Relaxed surfaces of Mn8Si2B3 (Pmmn)

Miller indices refer to the conventional cell with roughly a = 2.9 Å, b = 15.0 Å, c = 6.1 Å. A slab's termination, or an adsorbate's site, needn't be the most stable one. Unless it was free, the lattice is the bulk crystal's, which may come from another functional.

A (001) slab (12 B, 32 Mn and 8 Si atoms, net moment 0.2 μB), relaxed in RPBE with the first 36 atoms held:
52
Lattice="2.9624 0 0 0 15.045 0 0 0 25.6521" pbc="T T F"
Mn 0.741 7.891 5.862
Mn 0.741 14.676 5.862
Mn 0.741 3.761 6.258
Mn 2.222 9.968 6.593
Mn 2.222 12.6 6.593
Mn 2.222 1.628 7.022
Mn 2.222 5.895 7.022
B 2.222 7.969 7.531
B 0.741 11.284 7.519
B 2.222 14.599 7.531
B 2.222 3.761 7.863
B 0.741 0.465 7.98
B 0.741 7.057 7.98
Mn 0.741 9.166 8.539
Mn 0.741 13.402 8.539
Mn 0.741 2.508 8.759
Mn 0.741 5.014 8.759
Mn 2.222 11.284 8.962
Mn 2.222 0.476 9.6
Mn 2.222 7.047 9.6
Mn 2.222 3.761 10.432
Si 2.222 9.364 10.504
Si 2.222 13.203 10.504
Si 0.741 1.842 11.088
Si 0.741 5.681 11.088
Mn 0.741 11.284 11.16
Mn 0.741 7.998 11.992
Mn 0.741 14.569 11.992
Mn 0.741 3.761 12.63
Mn 2.222 10.016 12.817
Mn 2.222 12.552 12.817
Mn 2.222 1.64 13.034
Mn 2.222 5.882 13.034
B 2.222 7.978 13.605
B 0.741 11.284 13.635
B 2.222 14.589 13.605
B 0.741 0.458 14.084
B 2.222 3.761 14.059
B 0.741 7.064 14.084
Mn 0.741 9.172 14.641
Mn 0.741 13.396 14.641
Mn 0.741 2.5 14.905
Mn 0.741 5.022 14.905
Mn 2.222 11.284 15.051
Mn 2.222 0.445 15.651
Mn 2.222 7.078 15.651
Si 2.222 9.329 16.649
Si 2.222 13.239 16.649
Mn 2.222 3.761 16.675
Mn 0.741 11.284 17.089
Si 0.741 1.731 17.178
Si 0.741 5.791 17.178

A (001) slab with H added as an adsorbate (24 B, 1 H, 64 Mn and 16 Si atoms, net moment 3.8 μB), relaxed in RPBE with the first 68 atoms held:
105
Lattice="5.9249 0 0 0 15.045 0 0 0 25.6521" pbc="T T F"
Si 0.741 1.731 5.973
Si 3.703 1.731 5.973
Si 0.741 5.791 5.973
Si 3.703 5.791 5.973
Mn 0.741 11.284 6.063
Mn 3.703 11.284 6.063
Mn 2.222 3.761 6.477
Mn 5.184 3.761 6.477
Si 2.222 9.329 6.503
Si 5.184 9.329 6.503
Si 2.222 13.238 6.503
Si 5.184 13.238 6.503
Mn 2.222 0.445 7.499
Mn 5.184 0.445 7.499
Mn 2.222 7.078 7.499
Mn 5.184 7.078 7.499
Mn 2.222 11.284 8.101
Mn 5.184 11.284 8.101
Mn 0.741 2.5 8.246
Mn 3.703 2.5 8.246
Mn 0.741 5.022 8.246
Mn 3.703 5.022 8.246
Mn 0.741 9.172 8.511
Mn 3.703 9.172 8.511
Mn 0.741 13.395 8.511
Mn 3.703 13.395 8.511
B 0.741 0.456 9.063
B 3.703 0.456 9.063
B 2.222 3.761 9.093
B 5.184 3.761 9.093
B 0.741 7.067 9.063
B 3.703 7.067 9.063
B 2.222 7.978 9.547
B 5.184 7.978 9.547
B 0.741 11.284 9.517
B 3.703 11.284 9.517
B 2.222 14.589 9.547
B 5.184 14.589 9.547
Mn 2.222 1.64 10.118
Mn 5.184 1.64 10.118
Mn 2.222 5.882 10.118
Mn 5.184 5.882 10.118
Mn 2.222 10.016 10.335
Mn 5.184 10.016 10.335
Mn 2.222 12.552 10.335
Mn 5.184 12.552 10.335
Mn 0.741 3.761 10.522
Mn 3.703 3.761 10.522
Mn 0.741 7.998 11.16
Mn 3.703 7.998 11.16
Mn 0.741 14.569 11.16
Mn 3.703 14.569 11.16
Mn 0.741 11.284 11.992
Mn 3.703 11.284 11.992
Si 0.741 1.842 12.064
Si 3.703 1.842 12.064
Si 0.741 5.681 12.064
Si 3.703 5.681 12.064
Si 2.222 9.364 12.648
Si 5.184 9.364 12.648
Si 2.222 13.203 12.648
Si 5.184 13.203 12.648
Mn 2.222 3.761 12.72
Mn 5.184 3.761 12.72
Mn 2.222 0.476 13.552
Mn 5.184 0.476 13.552
Mn 2.222 7.047 13.552
Mn 5.184 7.047 13.552
Mn 2.245 11.275 14.208
Mn 5.161 11.275 14.208
Mn 0.741 2.521 14.382
Mn 3.703 5.004 14.39
Mn 3.703 2.506 14.452
Mn 0.741 5.017 14.451
Mn 0.741 9.158 14.58
Mn 0.741 13.401 14.616
Mn 3.703 13.405 14.606
Mn 3.703 9.165 14.661
B 3.703 0.446 15.181
B 0.741 0.46 15.176
B 0.741 7.079 15.175
B 3.703 7.055 15.176
B 2.221 3.761 15.315
B 5.185 3.761 15.315
B 2.22 7.982 15.633
B 5.187 7.982 15.633
B 0.741 11.304 15.599
B 2.221 14.589 15.629
B 5.186 14.589 15.629
B 3.703 11.256 15.684
Mn 2.217 1.615 16.121
Mn 5.189 1.615 16.121
Mn 2.215 5.911 16.123
Mn 5.191 5.911 16.123
Mn 2.159 9.971 16.561
Mn 5.247 9.971 16.561
Mn 2.22 12.602 16.574
Mn 5.186 12.602 16.574
Mn 0.741 3.744 16.92
Mn 3.703 3.779 16.92
Mn 0.741 7.813 17.313
Mn 3.703 7.843 17.296
Mn 0.741 14.715 17.32
Mn 3.703 14.737 17.313
H 0.741 9.64 17.721

A (001) slab with H added as an adsorbate (24 B, 1 H, 64 Mn and 16 Si atoms, net moment 1.2 μB), relaxed in RPBE with the first 68 atoms held:
105
Lattice="5.9249 0 0 0 15.045 0 0 0 25.6521" pbc="T T F"
Si 0.741 1.731 5.973
Si 3.703 1.731 5.973
Si 0.741 5.791 5.973
Si 3.703 5.791 5.973
Mn 0.741 11.284 6.063
Mn 3.703 11.284 6.063
Mn 2.222 3.761 6.477
Mn 5.184 3.761 6.477
Si 2.222 9.329 6.503
Si 5.184 9.329 6.503
Si 2.222 13.238 6.503
Si 5.184 13.238 6.503
Mn 2.222 0.445 7.499
Mn 5.184 0.445 7.499
Mn 2.222 7.078 7.499
Mn 5.184 7.078 7.499
Mn 2.222 11.284 8.101
Mn 5.184 11.284 8.101
Mn 0.741 2.5 8.246
Mn 3.703 2.5 8.246
Mn 0.741 5.022 8.246
Mn 3.703 5.022 8.246
Mn 0.741 9.172 8.511
Mn 3.703 9.172 8.511
Mn 0.741 13.395 8.511
Mn 3.703 13.395 8.511
B 0.741 0.456 9.063
B 3.703 0.456 9.063
B 2.222 3.761 9.093
B 5.184 3.761 9.093
B 0.741 7.067 9.063
B 3.703 7.067 9.063
B 2.222 7.978 9.547
B 5.184 7.978 9.547
B 0.741 11.284 9.517
B 3.703 11.284 9.517
B 2.222 14.589 9.547
B 5.184 14.589 9.547
Mn 2.222 1.64 10.118
Mn 5.184 1.64 10.118
Mn 2.222 5.882 10.118
Mn 5.184 5.882 10.118
Mn 2.222 10.016 10.335
Mn 5.184 10.016 10.335
Mn 2.222 12.552 10.335
Mn 5.184 12.552 10.335
Mn 0.741 3.761 10.522
Mn 3.703 3.761 10.522
Mn 0.741 7.998 11.16
Mn 3.703 7.998 11.16
Mn 0.741 14.569 11.16
Mn 3.703 14.569 11.16
Mn 0.741 11.284 11.992
Mn 3.703 11.284 11.992
Si 0.741 1.842 12.064
Si 3.703 1.842 12.064
Si 0.741 5.681 12.064
Si 3.703 5.681 12.064
Si 2.222 9.364 12.648
Si 5.184 9.364 12.648
Si 2.222 13.203 12.648
Si 5.184 13.203 12.648
Mn 2.222 3.761 12.72
Mn 5.184 3.761 12.72
Mn 2.222 0.476 13.552
Mn 5.184 0.476 13.552
Mn 2.222 7.047 13.552
Mn 5.184 7.047 13.552
Mn 2.222 11.285 14.19
Mn 5.184 11.305 14.203
Mn 0.745 2.508 14.394
Mn 3.699 2.508 14.394
Mn 0.746 5.021 14.394
Mn 3.697 5.021 14.394
Mn 0.737 9.176 14.606
Mn 3.706 9.176 14.606
Mn 0.747 13.396 14.609
Mn 3.696 13.396 14.609
B 0.746 0.464 15.172
B 3.697 0.464 15.172
B 0.739 7.068 15.171
B 3.704 7.068 15.171
B 2.222 3.764 15.296
B 5.184 3.768 15.277
B 2.222 7.98 15.616
B 5.184 7.982 15.628
B 0.738 11.279 15.63
B 3.706 11.279 15.63
B 2.222 14.591 15.644
B 5.184 14.596 15.567
Mn 5.184 1.632 16.138
Mn 2.222 5.906 16.134
Mn 5.184 5.902 16.125
Mn 2.222 1.627 16.153
Mn 5.184 12.598 16.491
Mn 2.222 9.966 16.554
Mn 5.184 9.998 16.593
Mn 2.222 12.564 16.55
Mn 0.733 3.784 16.892
Mn 3.71 3.784 16.892
Mn 0.702 14.584 17.237
Mn 3.742 14.584 17.237
Mn 0.748 7.904 17.291
Mn 3.695 7.904 17.291
H 5.184 13.525 17.989

A (001) slab with OH added as an adsorbate (24 B, 1 H, 64 Mn, 1 O and 16 Si atoms, net moment 2.9 μB), relaxed in RPBE with the first 68 atoms held:
106
Lattice="5.9249 0 0 0 15.045 0 0 0 25.6521" pbc="T T F"
Si 0.741 1.731 5.973
Si 3.703 1.731 5.973
Si 0.741 5.791 5.973
Si 3.703 5.791 5.973
Mn 0.741 11.284 6.063
Mn 3.703 11.284 6.063
Mn 2.222 3.761 6.477
Mn 5.184 3.761 6.477
Si 2.222 9.329 6.503
Si 5.184 9.329 6.503
Si 2.222 13.238 6.503
Si 5.184 13.238 6.503
Mn 2.222 0.445 7.499
Mn 5.184 0.445 7.499
Mn 2.222 7.078 7.499
Mn 5.184 7.078 7.499
Mn 2.222 11.284 8.101
Mn 5.184 11.284 8.101
Mn 0.741 2.5 8.246
Mn 3.703 2.5 8.246
Mn 0.741 5.022 8.246
Mn 3.703 5.022 8.246
Mn 0.741 9.172 8.511
Mn 3.703 9.172 8.511
Mn 0.741 13.395 8.511
Mn 3.703 13.395 8.511
B 0.741 0.456 9.063
B 3.703 0.456 9.063
B 2.222 3.761 9.093
B 5.184 3.761 9.093
B 0.741 7.067 9.063
B 3.703 7.067 9.063
B 2.222 7.978 9.547
B 5.184 7.978 9.547
B 0.741 11.284 9.517
B 3.703 11.284 9.517
B 2.222 14.589 9.547
B 5.184 14.589 9.547
Mn 2.222 1.64 10.118
Mn 5.184 1.64 10.118
Mn 2.222 5.882 10.118
Mn 5.184 5.882 10.118
Mn 2.222 10.016 10.335
Mn 5.184 10.016 10.335
Mn 2.222 12.552 10.335
Mn 5.184 12.552 10.335
Mn 0.741 3.761 10.522
Mn 3.703 3.761 10.522
Mn 0.741 7.998 11.16
Mn 3.703 7.998 11.16
Mn 0.741 14.569 11.16
Mn 3.703 14.569 11.16
Mn 0.741 11.284 11.992
Mn 3.703 11.284 11.992
Si 0.741 1.842 12.064
Si 3.703 1.842 12.064
Si 0.741 5.681 12.064
Si 3.703 5.681 12.064
Si 2.222 9.364 12.648
Si 5.184 9.364 12.648
Si 2.222 13.203 12.648
Si 5.184 13.203 12.648
Mn 2.222 3.761 12.72
Mn 5.184 3.761 12.72
Mn 2.222 0.476 13.552
Mn 5.184 0.476 13.552
Mn 2.222 7.047 13.552
Mn 5.184 7.047 13.552
Mn 2.223 11.266 14.215
Mn 5.184 11.285 14.193
Mn 0.739 2.517 14.385
Mn 0.743 5.015 14.446
Mn 3.704 5.001 14.385
Mn 3.708 2.501 14.45
Mn 0.742 9.167 14.603
Mn 3.702 9.17 14.608
Mn 0.74 13.398 14.607
Mn 3.704 13.402 14.602
B 3.704 0.441 15.18
B 0.741 0.456 15.173
B 0.739 7.071 15.18
B 3.706 7.057 15.175
B 2.224 3.756 15.305
B 5.187 3.767 15.31
B 2.222 7.969 15.591
B 5.184 7.975 15.617
B 0.746 11.299 15.635
B 3.699 11.311 15.636
B 2.221 14.588 15.626
B 5.186 14.587 15.626
Mn 2.218 1.613 16.119
Mn 5.189 1.614 16.123
Mn 2.227 5.895 16.133
Mn 5.181 5.911 16.141
Mn 5.182 9.997 16.497
Mn 2.224 9.993 16.573
Mn 2.219 12.61 16.576
Mn 5.188 12.602 16.569
Mn 0.741 3.719 16.908
Mn 3.706 3.759 16.91
Mn 0.704 7.916 17.274
Mn 3.739 7.943 17.266
Mn 0.739 14.688 17.311
Mn 3.706 14.714 17.307
O 2.223 8.883 18.342
H 2.225 9.321 19.208

A (001) slab with OH added as an adsorbate (24 B, 1 H, 64 Mn, 1 O and 16 Si atoms, net moment 3.5 μB), relaxed in RPBE with the first 68 atoms held:
106
Lattice="5.9249 0 0 0 15.045 0 0 0 25.6521" pbc="T T F"
Si 0.741 1.731 5.973
Si 3.703 1.731 5.973
Si 0.741 5.791 5.973
Si 3.703 5.791 5.973
Mn 0.741 11.284 6.063
Mn 3.703 11.284 6.063
Mn 2.222 3.761 6.477
Mn 5.184 3.761 6.477
Si 2.222 9.329 6.503
Si 5.184 9.329 6.503
Si 2.222 13.238 6.503
Si 5.184 13.238 6.503
Mn 2.222 0.445 7.499
Mn 5.184 0.445 7.499
Mn 2.222 7.078 7.499
Mn 5.184 7.078 7.499
Mn 2.222 11.284 8.101
Mn 5.184 11.284 8.101
Mn 0.741 2.5 8.246
Mn 3.703 2.5 8.246
Mn 0.741 5.022 8.246
Mn 3.703 5.022 8.246
Mn 0.741 9.172 8.511
Mn 3.703 9.172 8.511
Mn 0.741 13.395 8.511
Mn 3.703 13.395 8.511
B 0.741 0.456 9.063
B 3.703 0.456 9.063
B 2.222 3.761 9.093
B 5.184 3.761 9.093
B 0.741 7.067 9.063
B 3.703 7.067 9.063
B 2.222 7.978 9.547
B 5.184 7.978 9.547
B 0.741 11.284 9.517
B 3.703 11.284 9.517
B 2.222 14.589 9.547
B 5.184 14.589 9.547
Mn 2.222 1.64 10.118
Mn 5.184 1.64 10.118
Mn 2.222 5.882 10.118
Mn 5.184 5.882 10.118
Mn 2.222 10.016 10.335
Mn 5.184 10.016 10.335
Mn 2.222 12.552 10.335
Mn 5.184 12.552 10.335
Mn 0.741 3.761 10.522
Mn 3.703 3.761 10.522
Mn 0.741 7.998 11.16
Mn 3.703 7.998 11.16
Mn 0.741 14.569 11.16
Mn 3.703 14.569 11.16
Mn 0.741 11.284 11.992
Mn 3.703 11.284 11.992
Si 0.741 1.842 12.064
Si 3.703 1.842 12.064
Si 0.741 5.681 12.064
Si 3.703 5.681 12.064
Si 2.222 9.364 12.648
Si 5.184 9.364 12.648
Si 2.222 13.203 12.648
Si 5.184 13.203 12.648
Mn 2.222 3.761 12.72
Mn 5.184 3.761 12.72
Mn 2.222 0.476 13.552
Mn 5.184 0.476 13.552
Mn 2.222 7.047 13.552
Mn 5.184 7.047 13.552
Mn 2.223 11.285 14.197
Mn 5.183 11.282 14.19
Mn 0.735 2.51 14.435
Mn 3.705 2.529 14.376
Mn 0.743 5.01 14.379
Mn 3.699 5.027 14.445
Mn 0.741 9.167 14.612
Mn 3.703 9.163 14.607
Mn 0.753 13.4 14.626
Mn 3.691 13.401 14.636
B 0.747 0.455 15.192
B 3.696 0.47 15.188
B 0.741 7.067 15.17
B 3.703 7.085 15.176
B 2.219 3.763 15.297
B 5.184 3.775 15.296
B 2.22 7.983 15.625
B 5.185 7.982 15.626
B 0.745 11.267 15.635
B 3.698 11.256 15.636
B 5.184 14.605 15.591
B 2.223 14.611 15.678
Mn 5.182 1.656 16.125
Mn 2.219 5.918 16.111
Mn 5.186 5.918 16.11
Mn 2.224 1.648 16.154
Mn 5.182 12.567 16.505
Mn 2.218 9.959 16.567
Mn 5.187 9.958 16.567
Mn 2.222 12.58 16.579
Mn 0.741 3.846 16.892
Mn 3.702 3.808 16.898
Mn 3.702 7.833 17.316
Mn 0.741 7.857 17.318
Mn 0.705 14.644 17.303
Mn 3.739 14.626 17.302
O 5.179 14.644 18.715
H 5.179 13.939 19.383

A (001) slab (24 B, 64 Mn and 16 Si atoms, net moment 5 μB), relaxed in RPBE with the first 68 atoms held:
104
Lattice="5.9249 0 0 0 15.045 0 0 0 25.6521" pbc="T T F"
Si 0.741 1.731 5.973
Si 3.703 1.731 5.973
Si 0.741 5.791 5.973
Si 3.703 5.791 5.973
Mn 0.741 11.284 6.063
Mn 3.703 11.284 6.063
Mn 2.222 3.761 6.477
Mn 5.184 3.761 6.477
Si 2.222 9.329 6.503
Si 5.184 9.329 6.503
Si 2.222 13.238 6.503
Si 5.184 13.238 6.503
Mn 2.222 0.445 7.499
Mn 5.184 0.445 7.499
Mn 2.222 7.078 7.499
Mn 5.184 7.078 7.499
Mn 2.222 11.284 8.101
Mn 5.184 11.284 8.101
Mn 0.741 2.5 8.246
Mn 3.703 2.5 8.246
Mn 0.741 5.022 8.246
Mn 3.703 5.022 8.246
Mn 0.741 9.172 8.511
Mn 3.703 9.172 8.511
Mn 0.741 13.395 8.511
Mn 3.703 13.395 8.511
B 0.741 0.456 9.063
B 3.703 0.456 9.063
B 2.222 3.761 9.093
B 5.184 3.761 9.093
B 0.741 7.067 9.063
B 3.703 7.067 9.063
B 2.222 7.978 9.547
B 5.184 7.978 9.547
B 0.741 11.284 9.517
B 3.703 11.284 9.517
B 2.222 14.589 9.547
B 5.184 14.589 9.547
Mn 2.222 1.64 10.118
Mn 5.184 1.64 10.118
Mn 2.222 5.882 10.118
Mn 5.184 5.882 10.118
Mn 2.222 10.016 10.335
Mn 5.184 10.016 10.335
Mn 2.222 12.552 10.335
Mn 5.184 12.552 10.335
Mn 0.741 3.761 10.522
Mn 3.703 3.761 10.522
Mn 0.741 7.998 11.16
Mn 3.703 7.998 11.16
Mn 0.741 14.569 11.16
Mn 3.703 14.569 11.16
Mn 0.741 11.284 11.992
Mn 3.703 11.284 11.992
Si 0.741 1.842 12.064
Si 3.703 1.842 12.064
Si 0.741 5.681 12.064
Si 3.703 5.681 12.064
Si 2.222 9.364 12.648
Si 5.184 9.364 12.648
Si 2.222 13.203 12.648
Si 5.184 13.203 12.648
Mn 2.222 3.761 12.72
Mn 5.184 3.761 12.72
Mn 2.222 0.476 13.552
Mn 5.184 0.476 13.552
Mn 2.222 7.047 13.552
Mn 5.184 7.047 13.552
Mn 2.222 11.284 14.205
Mn 5.184 11.283 14.207
Mn 0.74 2.521 14.383
Mn 3.702 5.001 14.384
Mn 3.703 2.508 14.452
Mn 0.741 5.014 14.452
Mn 0.741 9.157 14.62
Mn 3.703 9.16 14.626
Mn 0.74 13.406 14.623
Mn 3.703 13.409 14.616
B 3.703 0.449 15.18
B 0.741 0.464 15.175
B 0.741 7.071 15.183
B 3.703 7.057 15.177
B 2.222 3.762 15.315
B 5.184 3.762 15.316
B 2.223 7.97 15.632
B 5.184 7.97 15.63
B 2.221 14.594 15.629
B 5.185 14.594 15.631
B 0.74 11.281 15.652
B 3.703 11.293 15.652
Mn 2.218 1.615 16.12
Mn 5.189 1.615 16.121
Mn 2.227 5.903 16.126
Mn 5.179 5.904 16.126
Mn 2.225 9.962 16.568
Mn 5.181 9.961 16.571
Mn 2.218 12.608 16.572
Mn 5.188 12.608 16.574
Mn 0.741 3.737 16.919
Mn 3.703 3.772 16.92
Mn 0.742 7.829 17.314
Mn 3.702 7.855 17.316
Mn 0.741 14.721 17.318
Mn 3.703 14.747 17.317

A (001) slab with N added as an adsorbate (24 B, 64 Mn, 1 N and 16 Si atoms, net moment 1.4 μB), relaxed in RPBE with the first 68 atoms held:
105
Lattice="5.9249 0 0 0 15.045 0 0 0 25.6521" pbc="T T F"
Si 0.741 1.731 5.973
Si 3.703 1.731 5.973
Si 0.741 5.791 5.973
Si 3.703 5.791 5.973
Mn 0.741 11.284 6.063
Mn 3.703 11.284 6.063
Mn 2.222 3.761 6.477
Mn 5.184 3.761 6.477
Si 2.222 9.329 6.503
Si 5.184 9.329 6.503
Si 2.222 13.238 6.503
Si 5.184 13.238 6.503
Mn 2.222 0.445 7.499
Mn 5.184 0.445 7.499
Mn 2.222 7.078 7.499
Mn 5.184 7.078 7.499
Mn 2.222 11.284 8.101
Mn 5.184 11.284 8.101
Mn 0.741 2.5 8.246
Mn 3.703 2.5 8.246
Mn 0.741 5.022 8.246
Mn 3.703 5.022 8.246
Mn 0.741 9.172 8.511
Mn 3.703 9.172 8.511
Mn 0.741 13.395 8.511
Mn 3.703 13.395 8.511
B 0.741 0.456 9.063
B 3.703 0.456 9.063
B 2.222 3.761 9.093
B 5.184 3.761 9.093
B 0.741 7.067 9.063
B 3.703 7.067 9.063
B 2.222 7.978 9.547
B 5.184 7.978 9.547
B 0.741 11.284 9.517
B 3.703 11.284 9.517
B 2.222 14.589 9.547
B 5.184 14.589 9.547
Mn 2.222 1.64 10.118
Mn 5.184 1.64 10.118
Mn 2.222 5.882 10.118
Mn 5.184 5.882 10.118
Mn 2.222 10.016 10.335
Mn 5.184 10.016 10.335
Mn 2.222 12.552 10.335
Mn 5.184 12.552 10.335
Mn 0.741 3.761 10.522
Mn 3.703 3.761 10.522
Mn 0.741 7.998 11.16
Mn 3.703 7.998 11.16
Mn 0.741 14.569 11.16
Mn 3.703 14.569 11.16
Mn 0.741 11.284 11.992
Mn 3.703 11.284 11.992
Si 0.741 1.842 12.064
Si 3.703 1.842 12.064
Si 0.741 5.681 12.064
Si 3.703 5.681 12.064
Si 2.222 9.364 12.648
Si 5.184 9.364 12.648
Si 2.222 13.203 12.648
Si 5.184 13.203 12.648
Mn 2.222 3.761 12.72
Mn 5.184 3.761 12.72
Mn 2.222 0.476 13.552
Mn 5.184 0.476 13.552
Mn 2.222 7.047 13.552
Mn 5.184 7.047 13.552
Mn 2.222 11.276 14.208
Mn 5.184 11.291 14.191
Mn 0.693 2.502 14.397
Mn 3.751 2.502 14.397
Mn 0.661 5.015 14.4
Mn 3.783 5.015 14.4
Mn 0.741 9.194 14.614
Mn 3.703 9.194 14.614
Mn 0.74 13.396 14.615
Mn 3.704 13.396 14.615
B 0.736 0.458 15.167
B 3.707 0.458 15.167
B 2.222 3.77 15.196
B 0.724 7.047 15.178
B 3.72 7.047 15.178
B 5.184 3.749 15.372
B 2.222 7.941 15.531
B 0.735 11.3 15.64
B 3.709 11.3 15.64
B 2.222 14.599 15.612
B 5.184 14.585 15.63
B 5.184 7.965 15.657
Mn 2.222 1.626 16.086
Mn 2.222 5.86 16.098
Mn 5.184 1.603 16.156
Mn 5.184 5.896 16.213
Mn 5.184 9.982 16.533
Mn 5.184 12.6 16.541
Mn 2.222 9.987 16.585
Mn 2.222 12.571 16.589
Mn 0.811 3.708 16.886
Mn 3.632 3.708 16.886
Mn 0.857 8.028 17.193
Mn 3.586 8.028 17.193
Mn 0.748 14.679 17.293
Mn 3.695 14.679 17.293
N 2.222 8.851 18.084

A (001) slab (24 B, 64 Mn and 16 Si atoms, net moment 0.6 μB), relaxed in RPBE with the first 68 atoms held:
104
Lattice="5.9249 0 0 0 15.045 0 0 0 25.6521" pbc="T T F"
Si 0.741 1.731 5.973
Si 3.703 1.731 5.973
Si 0.741 5.791 5.973
Si 3.703 5.791 5.973
Mn 0.741 11.284 6.063
Mn 3.703 11.284 6.063
Mn 2.222 3.761 6.477
Mn 5.184 3.761 6.477
Si 2.222 9.329 6.503
Si 5.184 9.329 6.503
Si 2.222 13.238 6.503
Si 5.184 13.238 6.503
Mn 2.222 0.445 7.499
Mn 5.184 0.445 7.499
Mn 2.222 7.078 7.499
Mn 5.184 7.078 7.499
Mn 2.222 11.284 8.101
Mn 5.184 11.284 8.101
Mn 0.741 2.5 8.246
Mn 3.703 2.5 8.246
Mn 0.741 5.022 8.246
Mn 3.703 5.022 8.246
Mn 0.741 9.172 8.511
Mn 3.703 9.172 8.511
Mn 0.741 13.395 8.511
Mn 3.703 13.395 8.511
B 0.741 0.456 9.063
B 3.703 0.456 9.063
B 2.222 3.761 9.093
B 5.184 3.761 9.093
B 0.741 7.067 9.063
B 3.703 7.067 9.063
B 2.222 7.978 9.547
B 5.184 7.978 9.547
B 0.741 11.284 9.517
B 3.703 11.284 9.517
B 2.222 14.589 9.547
B 5.184 14.589 9.547
Mn 2.222 1.64 10.118
Mn 5.184 1.64 10.118
Mn 2.222 5.882 10.118
Mn 5.184 5.882 10.118
Mn 2.222 10.016 10.335
Mn 5.184 10.016 10.335
Mn 2.222 12.552 10.335
Mn 5.184 12.552 10.335
Mn 0.741 3.761 10.522
Mn 3.703 3.761 10.522
Mn 0.741 7.998 11.16
Mn 3.703 7.998 11.16
Mn 0.741 14.569 11.16
Mn 3.703 14.569 11.16
Mn 0.741 11.284 11.992
Mn 3.703 11.284 11.992
Si 0.741 1.842 12.064
Si 3.703 1.842 12.064
Si 0.741 5.681 12.064
Si 3.703 5.681 12.064
Si 2.222 9.364 12.648
Si 5.184 9.364 12.648
Si 2.222 13.203 12.648
Si 5.184 13.203 12.648
Mn 2.222 3.761 12.72
Mn 5.184 3.761 12.72
Mn 2.222 0.476 13.552
Mn 5.184 0.476 13.552
Mn 2.222 7.047 13.552
Mn 5.184 7.047 13.552
Mn 2.222 11.283 14.198
Mn 5.184 11.283 14.196
Mn 0.715 2.507 14.395
Mn 3.728 2.507 14.395
Mn 0.712 5.012 14.392
Mn 3.731 5.012 14.392
Mn 0.741 9.164 14.614
Mn 3.703 9.164 14.614
Mn 0.74 13.402 14.614
Mn 3.703 13.402 14.614
B 0.739 0.464 15.172
B 3.705 0.464 15.172
B 0.739 7.056 15.17
B 3.705 7.056 15.17
B 2.222 3.76 15.255
B 5.184 3.757 15.326
B 2.222 7.965 15.616
B 5.184 7.969 15.627
B 0.74 11.282 15.639
B 3.704 11.282 15.639
B 2.222 14.599 15.617
B 5.184 14.596 15.629
Mn 2.222 1.629 16.115
Mn 5.184 1.621 16.143
Mn 2.222 5.89 16.112
Mn 5.184 5.898 16.143
Mn 2.222 9.965 16.563
Mn 5.184 9.965 16.564
Mn 2.222 12.602 16.561
Mn 5.184 12.6 16.564
Mn 0.772 3.758 16.897
Mn 3.671 3.758 16.897
Mn 0.749 7.884 17.29
Mn 3.695 7.884 17.29
Mn 0.75 14.684 17.294
Mn 3.693 14.684 17.294

A (001) slab (12 B, 32 Mn and 8 Si atoms, net moment 2.9 μB), relaxed in r2SCAN with the first 26 atoms held:
52
Lattice="3.0142 0 0 0 15.2289 0 0 0 25.7371" pbc="T T F"
Mn 0.754 8.009 5.922
Mn 0.754 14.835 5.922
Mn 0.754 3.807 6.331
Mn 2.261 10.116 6.713
Mn 2.261 12.727 6.713
Mn 2.261 1.687 6.946
Mn 2.261 5.927 6.946
B 2.261 8.033 7.594
B 2.261 14.811 7.594
B 0.754 11.422 7.654
B 0.754 0.429 8.037
B 2.261 3.807 8.047
B 0.754 7.185 8.037
Mn 0.754 9.274 8.683
Mn 0.754 13.57 8.683
Mn 0.754 2.522 8.752
Mn 0.754 5.092 8.752
Mn 2.261 11.422 9.017
Mn 2.261 0.459 9.694
Mn 2.261 7.155 9.694
Mn 2.261 3.807 10.508
Si 2.261 9.521 10.624
Si 2.261 13.322 10.624
Si 0.754 1.907 11.096
Si 0.754 5.708 11.096
Mn 0.754 11.422 11.211
Mn 0.754 8.07 12.021
Mn 0.754 14.774 12.021
Mn 0.754 3.807 12.683
Mn 2.261 1.662 13.046
Mn 2.261 5.953 13.046
Mn 2.261 10.111 12.973
Mn 2.261 12.732 12.973
B 2.261 8.038 13.694
B 0.754 11.422 13.713
B 2.261 14.805 13.694
B 0.754 0.415 14.145
B 2.261 3.807 14.075
B 0.754 7.2 14.145
Mn 0.754 9.295 14.808
Mn 0.754 13.548 14.808
Mn 0.754 2.508 14.909
Mn 0.754 5.106 14.909
Mn 2.261 11.422 15.141
Mn 2.261 0.444 15.822
Mn 2.261 7.171 15.822
Mn 2.261 3.807 16.775
Si 2.261 9.5 16.794
Si 2.261 13.344 16.794
Mn 0.754 11.422 17.244
Si 0.754 1.817 17.274
Si 0.754 5.797 17.274

A (001) slab (12 B, 32 Mn and 8 Si atoms, net moment 3 μB), relaxed in r2SCAN with the first 26 atoms held:
52
Lattice="3.0142 0 0 0 15.2289 0 0 0 25.7371" pbc="T T F"
Si 0.754 1.823 5.963
Si 0.754 5.792 5.963
Mn 0.754 11.422 5.969
Si 2.261 9.497 6.429
Si 2.261 13.346 6.429
Mn 2.261 3.807 6.468
Mn 2.261 0.446 7.41
Mn 2.261 7.168 7.41
Mn 2.261 11.422 8.071
Mn 0.754 2.507 8.332
Mn 0.754 5.107 8.332
Mn 0.754 9.291 8.415
Mn 0.754 13.552 8.415
B 0.754 0.416 9.088
B 0.754 7.198 9.088
B 2.261 3.807 9.164
B 2.261 8.037 9.532
B 0.754 11.422 9.474
B 2.261 14.806 9.532
Mn 2.261 1.654 10.205
Mn 2.261 5.96 10.205
Mn 2.261 10.112 10.253
Mn 2.261 12.731 10.253
Mn 0.754 3.807 10.553
Mn 0.754 8.074 11.211
Mn 0.754 14.769 11.211
Mn 0.754 11.422 12.04
Si 0.754 1.903 12.126
Si 0.754 5.711 12.126
Si 2.261 9.513 12.63
Si 2.261 13.331 12.63
Mn 2.261 3.807 12.696
Mn 2.261 0.486 13.517
Mn 2.261 7.128 13.517
Mn 2.261 11.422 14.226
Mn 0.754 2.529 14.468
Mn 0.754 5.085 14.468
Mn 0.754 9.263 14.557
Mn 0.754 13.58 14.557
B 0.754 0.44 15.184
B 2.261 3.807 15.182
B 0.754 7.175 15.184
B 2.261 8.02 15.629
B 0.754 11.422 15.586
B 2.261 14.823 15.629
Mn 2.261 1.696 16.273
Mn 2.261 5.919 16.273
Mn 2.261 10.111 16.524
Mn 2.261 12.733 16.524
Mn 0.754 3.807 16.896
Mn 0.754 7.993 17.304
Mn 0.754 14.85 17.304
